Relaxed structures: Al0.1875Ga0.8125N/In0.3125Al0.4375Ga0.25N on Mg0.25Zn0.75O(0001)

Each layer is strained to the substrate's lattice, and an alloy is one quasirandom cell.

Bulk Al0.1875Ga0.8125N, strained in its (0001) plane (Al0.1875Ga0.8125N), relaxed in r2SCAN+rVV10:
{"group": "Cm", "cell": {"a": 11.189, "b": 6.46, "c": 10.193, "beta": 90.0}, "sites": [["Al", "2a", 0.1672, 0, 0.628], ["Al", "2a", 0.3332, 0, 0.8758], ["Al", "2a", 0.3335, 0.5, 0.877], ["Ga", "2a", 0.1667, 0.5, 0.1258], ["Ga", "2a", 0.1669, 0, 0.1256], ["Ga", "2a", 0.1671, 0.5, 0.6277], ["Ga", "2a", 0.3329, 0, 0.3777], ["Ga", "2a", 0.3335, 0.5, 0.3767], ["Ga", "4b", 0.0835, 0.249, 0.3778], ["Ga", "4b", 0.0835, 0.2496, 0.8759], ["Ga", "4b", 0.4161, 0.25, 0.6289], ["Ga", "4b", 0.4165, 0.2497, 0.1247], ["N", "2a", 0.1669, 0.5, 0.4359], ["N", "2a", 0.1669, 0, 0.4413], ["N", "2a", 0.1701, 0.5, 0.9336], ["N", "2a", 0.1705, 0, 0.934], ["N", "2a", 0.3295, 0, 0.6892], ["N", "2a", 0.3333, 0.5, 0.6912], ["N", "2a", 0.3334, 0, 0.1858], ["N", "2a", 0.3336, 0.5, 0.1848], ["N", "4b", 0.0831, 0.2496, 0.1852], ["N", "4b", 0.0852, 0.2445, 0.684], ["N", "4b", 0.4131, 0.2496, 0.9315], ["N", "4b", 0.4165, 0.25, 0.4369]]}

Bulk In0.3125Al0.4375Ga0.25N, strained in its (0001) plane (7 Al, 4 Ga, 5 In and 16 N atoms), relaxed in r2SCAN+rVV10:
32
Lattice="6.46 0 0 -3.23 5.5945 0 0 0 10.5931" pbc="T T T"
N 1.712 0.844 0.556
N -0.006 3.87 0.608
N 3.23 3.762 0.689
N 4.743 0.853 0.83
Al -1.614 4.683 1.246
In 0.04 1.872 1.337
Al 1.607 4.657 1.311
Ga 3.198 1.855 1.361
N -1.697 4.776 3.14
N 1.687 4.735 3.214
N 0.013 1.731 3.438
N 3.207 1.817 3.36
Al 4.86 0.913 3.913
Ga 3.249 3.762 3.854
Al 1.593 0.896 3.955
In -0.037 3.76 3.983
N 4.945 0.97 5.81
N 3.358 3.799 5.79
N 1.531 0.843 5.867
N -0.101 3.68 6.097
Ga 0.014 1.834 6.608
In 3.224 1.875 6.58
Ga -1.64 4.663 6.674
In 1.661 4.65 6.657
N 0.129 1.929 8.613
N 3.097 1.962 8.715
N -1.638 4.66 8.686
N 1.631 4.514 8.774
Al 1.622 0.934 9.267
In 4.838 0.951 9.326
Al 0 3.735 9.277
Al 3.225 3.727 9.359

A superlattice of the two layers (17 Al, 24 Ga, 7 In and 48 N atoms), relaxed in r2SCAN:
96
Lattice="6.46 0 0 -3.23 5.5945 0 0 0 31.1784" pbc="T T T"
N 1.618 0.939 0.603
N 4.823 0.941 0.586
N 3.226 3.678 0.59
N -0.01 3.679 0.79
Al -0.011 1.82 1.21
Al 3.224 1.844 1.198
Ga -1.642 4.652 1.266
Ga 1.626 4.653 1.255
N -0.007 1.826 3.112
N 3.225 1.891 3.116
N -1.668 4.627 3.213
N 1.656 4.627 3.206
Ga 1.611 0.923 3.768
Ga 4.836 0.922 3.768
Ga -0.005 3.697 3.753
Al 3.224 3.701 3.784
N 1.614 0.921 5.725
N 4.84 0.921 5.725
N -0.003 3.708 5.72
N 3.227 3.706 5.684
Ga -0.002 1.848 6.343
Ga 3.227 1.852 6.342
Ga -1.62 4.644 6.328
Ga 1.615 4.644 6.329
N 0 1.855 8.302
N 3.23 1.856 8.299
N -1.615 4.658 8.297
N 1.615 4.658 8.297
Ga 1.615 0.929 8.928
Ga 4.845 0.929 8.928
Ga 0 3.722 8.916
Ga 3.23 3.723 8.91
N 1.617 0.975 10.904
N 4.848 0.975 10.903
N 0.003 3.69 10.879
N 3.232 3.69 10.862
Al 0.002 1.868 11.479
Al 3.234 1.875 11.467
Ga -1.618 4.657 11.471
Ga 1.624 4.658 11.47
N 0.003 1.88 13.389
N 3.236 1.929 13.364
N -1.652 4.643 13.426
N 1.662 4.644 13.426
Ga 1.644 0.941 13.983
Ga 4.827 0.939 13.992
Al 3.234 3.731 14.035
Ga 0.006 3.759 14.026
N 1.73 0.861 15.916
N 4.749 0.86 15.932
N 3.235 3.773 15.963
N 0.01 3.89 15.99
In 0.014 1.862 16.594
Ga 3.236 1.865 16.618
Al -1.613 4.695 16.553
Al 1.629 4.692 16.574
N -1.693 4.791 18.443
N 1.709 4.782 18.484
N 3.234 1.833 18.632
N 0.017 1.749 18.711
Ga 3.257 3.78 19.138
Al 1.603 0.918 19.226
Al 4.875 0.941 19.218
In -0.012 3.782 19.243
N 1.535 0.863 21.149
N 4.949 0.986 21.114
N 3.354 3.813 21.082
N -0.096 3.696 21.371
Ga 0.021 1.853 21.895
In 3.224 1.89 21.877
Ga -1.636 4.678 21.953
In 1.66 4.663 21.955
N 0.132 1.94 23.915
N 3.095 1.967 24.02
N -1.637 4.668 23.983
N 1.627 4.52 24.079
Al 1.62 0.939 24.571
In 4.842 0.959 24.62
Al -0.004 3.741 24.584
Al 3.225 3.734 24.656
N 1.702 0.841 26.464
N -0.014 3.868 26.522
N 3.227 3.765 26.584
N 4.738 0.853 26.72
In 0.028 1.865 27.25
Ga 3.195 1.858 27.248
Al -1.626 4.683 27.161
Al 1.608 4.659 27.203
N 1.693 4.738 29.106
N -1.721 4.77 29.075
N 3.202 1.814 29.244
N -0.007 1.714 29.368
Al 4.829 0.902 29.833
Ga 3.22 3.739 29.789
Al 1.602 0.908 29.864
In -0.025 3.763 29.853

A superlattice of the two layers (13 Al, 27 Ga, 8 In and 48 N atoms), relaxed in r2SCAN:
96
Lattice="6.46 0 0 -3.23 5.5945 0 0 0 31.1784" pbc="T T T"
N -0.017 1.82 0.582
N -1.682 4.622 0.634
N 3.22 1.889 0.753
N 1.648 4.62 0.795
Ga -0.029 3.691 1.243
Ga 1.59 0.906 1.266
Ga 4.844 0.92 1.307
Al 3.229 3.711 1.319
N 1.602 0.911 3.22
N 4.845 0.92 3.247
N -0.015 3.703 3.209
N 3.235 3.713 3.203
Ga -0.003 1.848 3.847
Ga 3.222 1.85 3.828
Ga -1.62 4.643 3.839
Ga 1.61 4.638 3.819
N -0.001 1.852 5.793
N 3.224 1.852 5.779
N -1.616 4.654 5.79
N 1.611 4.651 5.779
Ga 1.615 0.924 6.409
Ga 4.84 0.922 6.399
Ga -0.001 3.719 6.398
Ga 3.226 3.717 6.389
N 0.001 3.687 8.347
N 3.23 3.685 8.335
N 1.617 0.968 8.369
N 4.844 0.968 8.361
Al -0.001 1.861 8.923
Al 3.232 1.865 8.926
Ga -1.617 4.655 8.936
Ga 1.619 4.657 8.935
N 0.001 1.87 10.807
N 3.235 1.913 10.814
N -1.647 4.643 10.886
N 1.654 4.645 10.884
Ga 1.624 0.95 11.43
Ga 4.843 0.947 11.44
Ga 0.006 3.726 11.464
Al 3.232 3.72 11.454
N 3.232 3.72 13.347
N 4.842 0.949 13.386
N 1.631 0.953 13.37
N 0.009 3.732 13.423
Ga 0.01 1.85 13.999
Ga 3.233 1.871 14.032
Ga -1.628 4.684 13.964
Ga 1.64 4.68 13.993
N 0.016 1.738 15.935
N -1.694 4.781 15.888
N 1.711 4.771 15.938
N 3.234 1.832 16.019
Ga 3.26 3.77 16.541
Al 1.592 0.929 16.57
Al 4.887 0.952 16.56
In -0.013 3.741 16.594
N 4.969 1.014 18.448
N 1.523 0.882 18.486
N 3.358 3.814 18.461
N -0.092 3.704 18.716
In 3.227 1.885 19.21
Ga 0.027 1.871 19.255
Ga -1.631 4.691 19.29
In 1.66 4.686 19.276
N 0.136 1.948 21.25
N 3.1 1.974 21.342
N -1.631 4.679 21.304
N 1.633 4.532 21.394
Al 1.628 0.946 21.888
In 4.843 0.966 21.943
Al 0.004 3.755 21.896
Al 3.229 3.743 21.968
N 1.713 0.846 23.765
N -0.007 3.881 23.815
N 3.232 3.769 23.888
N 4.745 0.859 24.038
In 0.042 1.881 24.528
Al -1.615 4.688 24.45
Al 1.61 4.661 24.503
Ga 3.197 1.861 24.553
N -1.701 4.769 26.344
N 1.686 4.727 26.401
N 3.2 1.814 26.545
N 0.011 1.727 26.626
Ga 3.241 3.753 27.046
Al 1.591 0.895 27.14
Al 4.853 0.908 27.077
In -0.034 3.755 27.17
N 4.925 0.954 28.959
N 3.338 3.777 28.984
N 1.528 0.838 29.052
N -0.097 3.662 29.288
Ga -0.016 1.804 29.762
In 3.229 1.849 29.777
Ga -1.647 4.649 29.825
In 1.652 4.66 29.843
